Relaxed structures: Fd-3m Ge(111) on C2/c Y2SiO5(10-1)

6 cells of Ge(111) on 1 of Y2SiO5(10-1), with [1-21] along [010]; the film is strained by +4.0% and −3.3% in the plane and −0.1% along its normal. The learned potential PET-MAD placed the film on the substrate, for up to three pairs of terminations. DFT then relaxed up to 6 Å on each side of the interface, with the rest of the substrate held and the rest of the film rigid, and the same atoms of each slab alone.

The strained slab of Fd-3m Ge(111) alone (Ge84H6), relaxed in r2SCAN+rVV10:
90
Lattice="6.704 0 0 0 12.4875 0 0 0 35.84" pbc="T T F"
Ge 0.039 7.712 6.744
Ge 3.435 1.541 6.777
Ge 0.075 3.587 6.794
Ge 3.471 5.6 7.742
Ge 6.703 11.967 7.718
Ge 3.392 9.825 7.753
Ge 5.613 1.665 7.945
Ge 2.271 3.467 7.935
Ge 5.875 5.646 7.924
Ge 2.177 7.694 8.01
Ge 5.791 9.698 7.998
Ge 2.406 12.065 7.981
Ge 5.704 1.493 10.434
Ge 2.359 3.593 10.424
Ge 5.687 5.65 10.419
Ge 2.326 7.742 10.506
Ge 5.683 9.822 10.507
Ge 2.348 11.916 10.494
Ge 1.274 1.523 11.28
Ge 4.631 3.584 11.278
Ge 1.269 5.64 11.289
Ge 4.627 7.716 11.286
Ge 1.28 9.837 11.298
Ge 4.645 11.92 11.293
Ge 1.309 1.503 13.741
Ge 4.661 3.584 13.741
Ge 1.309 5.665 13.741
Ge 4.661 7.747 13.741
Ge 1.309 9.828 13.741
Ge 4.661 11.909 13.741
Ge 3.59 1.503 14.551
Ge 0.238 3.584 14.551
Ge 3.59 5.666 14.551
Ge 0.238 7.747 14.551
Ge 3.59 9.828 14.551
Ge 0.238 11.909 14.551
Ge 3.543 1.503 17.004
Ge 0.192 3.584 17.004
Ge 3.543 5.665 17.004
Ge 0.192 7.747 17.004
Ge 3.543 9.828 17.004
Ge 0.192 11.909 17.004
Ge 5.825 1.503 17.814
Ge 2.473 3.584 17.814
Ge 5.825 5.666 17.814
Ge 2.473 7.747 17.814
Ge 5.825 9.828 17.814
Ge 2.473 11.909 17.814
Ge 5.778 1.503 20.267
Ge 2.426 3.584 20.267
Ge 5.778 5.665 20.267
Ge 2.426 7.747 20.267
Ge 5.778 9.828 20.267
Ge 2.426 11.909 20.267
Ge 1.356 1.503 21.078
Ge 4.708 3.584 21.078
Ge 1.356 5.666 21.078
Ge 4.708 7.747 21.078
Ge 1.356 9.828 21.078
Ge 4.708 11.909 21.078
Ge 1.385 1.504 23.528
Ge 4.736 3.586 23.528
Ge 1.385 5.667 23.528
Ge 4.736 7.748 23.528
Ge 1.385 9.83 23.528
Ge 4.736 11.911 23.528
Ge 3.675 1.505 24.34
Ge 0.323 3.586 24.34
Ge 3.675 5.667 24.34
Ge 0.323 7.749 24.34
Ge 3.675 9.83 24.34
Ge 0.323 11.911 24.34
Ge 3.677 1.507 26.787
Ge 0.325 3.588 26.787
Ge 3.677 5.669 26.787
Ge 0.325 7.751 26.787
Ge 3.677 9.832 26.787
Ge 0.325 11.913 26.787
Ge 5.968 1.508 27.555
Ge 2.616 3.589 27.555
Ge 5.968 5.67 27.555
Ge 2.616 7.751 27.555
Ge 5.968 9.833 27.555
Ge 2.616 11.914 27.555
H 5.996 1.507 29.097
H 2.644 3.588 29.097
H 5.996 5.67 29.097
H 2.644 7.751 29.097
H 5.996 9.832 29.097
H 2.644 11.913 29.097

The interface (Ge84H6O80Si16Y32), relaxed in r2SCAN+rVV10:
218
Lattice="6.704 0 0 0 12.4875 0 0 0 57.6" pbc="T T F"
O 2.984 3.178 7.045
O 0.395 9.418 7.019
O 1.784 0.654 7.182
O 1.585 6.897 7.185
Y 1.71 4.808 7.744
Y 1.655 11.051 7.739
Si 2.59 1.858 7.895
Si 0.768 8.102 7.883
O 6.327 4.35 7.974
O 3.739 10.589 7.975
O 3.911 1.316 8.732
Y 5.967 2.315 8.688
O 6.143 7.563 8.71
Y 4.083 8.552 8.691
O 1.522 2.506 9.009
O 1.824 8.751 9.01
O 6.327 0.091 9.377
O 3.731 6.327 9.377
Y 5.83 5.545 9.78
Y 4.233 11.784 9.785
O 1.383 5.298 9.957
O 1.971 11.54 9.953
O 5.968 3.351 10.571
Si 2.751 5.924 10.617
O 4.085 9.591 10.572
Si 0.605 12.168 10.613
Y 1.646 3.095 11.147
Y 1.706 9.342 11.147
O 6.68 10.858 11.344
O 3.372 4.613 11.352
O 0.918 0.916 11.584
O 2.44 7.162 11.583
O 5.743 5.852 12.101
O 4.314 12.095 12.103
O 3.344 2.121 12.388
O 0.009 8.365 12.388
Y 5.062 3.652 12.579
Y 4.994 9.896 12.579
Si 3.963 0.807 13.131
O 0.649 3.321 13.059
Si 6.093 7.051 13.131
O 2.703 9.565 13.059
Y 0.849 1.166 13.802
Y 2.503 7.409 13.802
O 5.29 1.431 13.874
O 4.766 7.675 13.874
O 2.914 0.32 14.277
O 0.438 6.564 14.277
O 2.914 5.276 14.477
O 0.438 11.52 14.477
O 5.29 4.165 14.88
O 4.766 10.408 14.88
Y 0.849 4.43 14.952
Y 2.503 10.674 14.952
Si 3.963 4.789 15.623
Si 6.093 11.032 15.623
O 0.649 2.274 15.694
O 2.703 8.518 15.694
Y 5.062 1.943 16.175
Y 4.994 8.187 16.175
O 3.344 3.474 16.366
O 0.009 9.718 16.366
O 4.334 6.005 16.617
O 5.722 12.249 16.617
O 0.982 4.715 17.204
O 2.37 10.959 17.204
O 3.361 1.002 17.454
O 6.695 7.246 17.454
Y 1.642 2.533 17.646
Y 1.71 8.777 17.646
O 6.055 2.202 18.126
O 4.001 8.446 18.126
Si 0.611 5.932 18.197
Si 2.741 12.175 18.197
Y 5.855 0.046 18.868
O 1.414 0.312 18.941
Y 4.201 6.29 18.868
O 1.938 6.556 18.941
O 6.266 5.444 19.343
O 3.79 11.688 19.343
O 3.79 4.157 19.543
O 6.266 10.4 19.543
O 1.414 3.046 19.946
O 1.938 9.289 19.946
Y 5.855 3.311 20.018
Y 4.201 9.555 20.018
Si 2.741 3.669 20.69
Si 0.611 9.913 20.69
O 6.055 1.155 20.761
O 4.001 7.399 20.761
Y 1.642 0.824 21.241
Y 1.71 7.068 21.241
O 3.384 2.355 21.415
O 6.697 8.591 21.424
O 2.386 4.874 21.716
O 0.975 11.123 21.692
O 5.838 3.54 22.277
O 4.311 9.797 22.255
O 0.036 6.097 22.505
O 3.33 12.346 22.488
Y 4.994 7.597 22.647
Y 5.078 1.372 22.675
O 0.691 1.153 23.201
Si 6.082 4.8 23.235
Si 4.017 11.055 23.211
O 2.686 7.387 23.259
O 4.682 5.39 23.84
O 5.392 11.701 23.816
Y 2.439 5.262 24.042
Y 0.954 11.445 23.979
O 0.299 4.469 24.549
O 3.051 10.647 24.453
O 2.726 3.036 24.807
O 5.116 1.884 24.938
O 5.08 7.966 24.854
O 0.727 9.27 24.911
Y 0.704 2.196 25.147
Y 2.799 8.496 25.24
O 0.502 0.143 25.717
Si 3.936 2.628 25.814
Si 6.13 8.839 25.77
O 3.014 6.398 25.863
Y 5.092 5.879 26.081
Y 5.134 12.195 26.129
O 5.315 10.086 26.287
O 4.457 3.916 26.566
O 3.495 1.378 26.825
O 6.505 7.661 26.889
Ge 0.012 3.377 28.253
Ge 3.189 9.682 28.294
Ge 6.553 11.831 28.617
Ge 3.333 1.388 28.777
Ge 6.574 7.709 28.824
Ge 3.251 5.569 28.988
Ge 5.659 5.438 29.346
Ge 2.151 11.723 29.349
Ge 5.667 1.456 29.5
Ge 2.127 3.457 29.455
Ge 2.223 7.743 29.478
Ge 5.382 9.809 29.452
Ge 2.216 11.81 31.826
Ge 5.546 1.426 31.928
Ge 2.202 3.472 31.925
Ge 5.544 5.558 31.868
Ge 2.19 7.646 31.942
Ge 5.521 9.722 31.888
Ge 1.133 1.377 32.707
Ge 4.487 3.494 32.719
Ge 1.136 5.556 32.704
Ge 4.488 7.644 32.708
Ge 1.114 9.755 32.691
Ge 4.478 11.814 32.709
Ge 1.156 1.404 35.16
Ge 4.508 3.485 35.16
Ge 1.156 5.566 35.16
Ge 4.508 7.648 35.16
Ge 1.156 9.729 35.16
Ge 4.508 11.81 35.16
Ge 3.437 1.404 35.97
Ge 0.085 3.485 35.97
Ge 3.437 5.566 35.97
Ge 0.085 7.648 35.97
Ge 3.437 9.729 35.97
Ge 0.085 11.81 35.97
Ge 3.39 1.404 38.423
Ge 0.038 3.485 38.423
Ge 3.39 5.566 38.423
Ge 0.038 7.648 38.423
Ge 3.39 9.729 38.423
Ge 0.038 11.81 38.423
Ge 5.672 1.404 39.234
Ge 2.32 3.485 39.234
Ge 5.672 5.566 39.234
Ge 2.32 7.648 39.234
Ge 5.672 9.729 39.234
Ge 2.32 11.81 39.234
Ge 5.625 1.404 41.687
Ge 2.273 3.485 41.687
Ge 5.625 5.566 41.687
Ge 2.273 7.648 41.687
Ge 5.625 9.729 41.687
Ge 2.273 11.81 41.687
Ge 1.203 1.404 42.497
Ge 4.555 3.485 42.497
Ge 1.203 5.566 42.497
Ge 4.555 7.648 42.497
Ge 1.203 9.729 42.497
Ge 4.555 11.81 42.497
Ge 1.231 1.405 44.947
Ge 4.583 3.487 44.947
Ge 1.231 5.568 44.947
Ge 4.583 7.649 44.947
Ge 1.231 9.73 44.947
Ge 4.583 11.812 44.947
Ge 3.522 1.406 45.76
Ge 0.17 3.487 45.76
Ge 3.522 5.568 45.76
Ge 0.17 7.649 45.76
Ge 3.522 9.731 45.76
Ge 0.17 11.812 45.76
Ge 3.524 1.408 48.206
Ge 0.172 3.489 48.206
Ge 3.524 5.57 48.206
Ge 0.172 7.651 48.206
Ge 3.524 9.733 48.206
Ge 0.172 11.814 48.206
Ge 5.815 1.408 48.975
Ge 2.463 3.49 48.975
Ge 5.815 5.571 48.975
Ge 2.463 7.652 48.975
Ge 5.815 9.733 48.975
Ge 2.463 11.815 48.975
H 5.843 1.408 50.516
H 2.491 3.489 50.516
H 5.843 5.57 50.516
H 2.491 7.652 50.516
H 5.843 9.733 50.516
H 2.491 11.814 50.516
